Relaxed surfaces of PrAgAl2 (R-3m)

Miller indices refer to the conventional cell with roughly a = 5.7 Å, c = 26.9 Å. A slab's termination, or an adsorbate's site, needn't be the most stable one. Unless it was free, the lattice is the bulk crystal's, which may come from another functional.

A (0001) slab with C added as an adsorbate (6 Ag, 12 Al, 1 C and 6 Pr atoms), relaxed in RPBE with the first 15 atoms held:
25
Lattice="5.7619 0 0 0 9.9799 0 0 0 24.5982" pbc="T T F"
Ag 0 0.021 6.77
Pr 2.881 1.654 7.215
Pr 0 6.667 7.239
Al 0 1.752 8.83
Al 1.451 4.185 8.782
Al 4.311 4.185 8.782
Al 2.881 6.627 8.767
Al 1.493 9.1 8.826
Al 4.269 9.1 8.826
Pr 2.881 1.663 11.049
Ag 2.881 5.008 11.021
Pr 0 6.653 11.049
Ag 0 9.961 10.998
Ag 0 3.346 11.1
Ag 2.881 8.299 11.077
Al 1.407 9.155 13.091
Al 5.676 1.525 13.324
Al 3.03 6.693 13.298
Al 4.288 9.058 13.285
Al 4.34 4.215 13.352
Al 1.561 4.261 13.38
C 2.64 8.392 14.571
Pr 2.817 1.207 14.969
Pr 0.477 6.94 14.984
Ag 0.053 3.232 15.34

A (0001) slab with C added as an adsorbate (6 Ag, 12 Al, 1 C and 6 Pr atoms), relaxed in RPBE with the first 15 atoms held:
25
Lattice="5.7619 0 0 0 9.9799 0 0 0 24.5982" pbc="T T F"
Ag 0 0.021 6.77
Pr 2.881 1.654 7.215
Pr 0 6.667 7.239
Al 0 1.752 8.83
Al 1.451 4.185 8.782
Al 4.311 4.185 8.782
Al 2.881 6.627 8.767
Al 1.493 9.1 8.826
Al 4.269 9.1 8.826
Pr 2.881 1.663 11.049
Ag 2.881 5.008 11.021
Pr 0 6.653 11.049
Ag 0 9.961 10.998
Ag 0 3.346 11.1
Ag 2.881 8.299 11.077
Al 1.408 9.064 13.183
Al 4.354 9.064 13.183
Al 0 1.519 13.304
Al 1.489 4.248 13.357
Al 4.273 4.248 13.357
Al 2.881 6.722 13.352
C 2.881 8.488 14.567
Pr 0 6.783 14.926
Pr 2.881 1.114 15.003
Ag 0 3.22 15.327

A (0001) slab (6 Ag, 12 Al and 6 Pr atoms), relaxed in RPBE with the first 15 atoms held:
24
Lattice="5.7619 0 0 0 9.9799 0 0 0 24.5982" pbc="T T F"
Ag 0 0.021 6.77
Pr 2.881 1.654 7.215
Pr 0 6.667 7.239
Al 0 1.752 8.83
Al 1.451 4.185 8.782
Al 4.311 4.185 8.782
Al 2.881 6.627 8.767
Al 1.493 9.1 8.826
Al 4.269 9.1 8.826
Pr 2.881 1.663 11.049
Ag 2.881 5.008 11.021
Pr 0 6.653 11.049
Ag 0 9.961 10.998
Ag 0 3.346 11.1
Ag 2.881 8.299 11.077
Al 0.002 1.573 13.26
Al 1.493 4.212 13.269
Al 4.273 4.215 13.269
Al 2.883 6.677 13.319
Al 1.452 9.122 13.302
Al 4.312 9.122 13.305
Pr 0.001 6.651 14.846
Pr 2.882 1.668 14.865
Ag 0.001 3.293 15.326
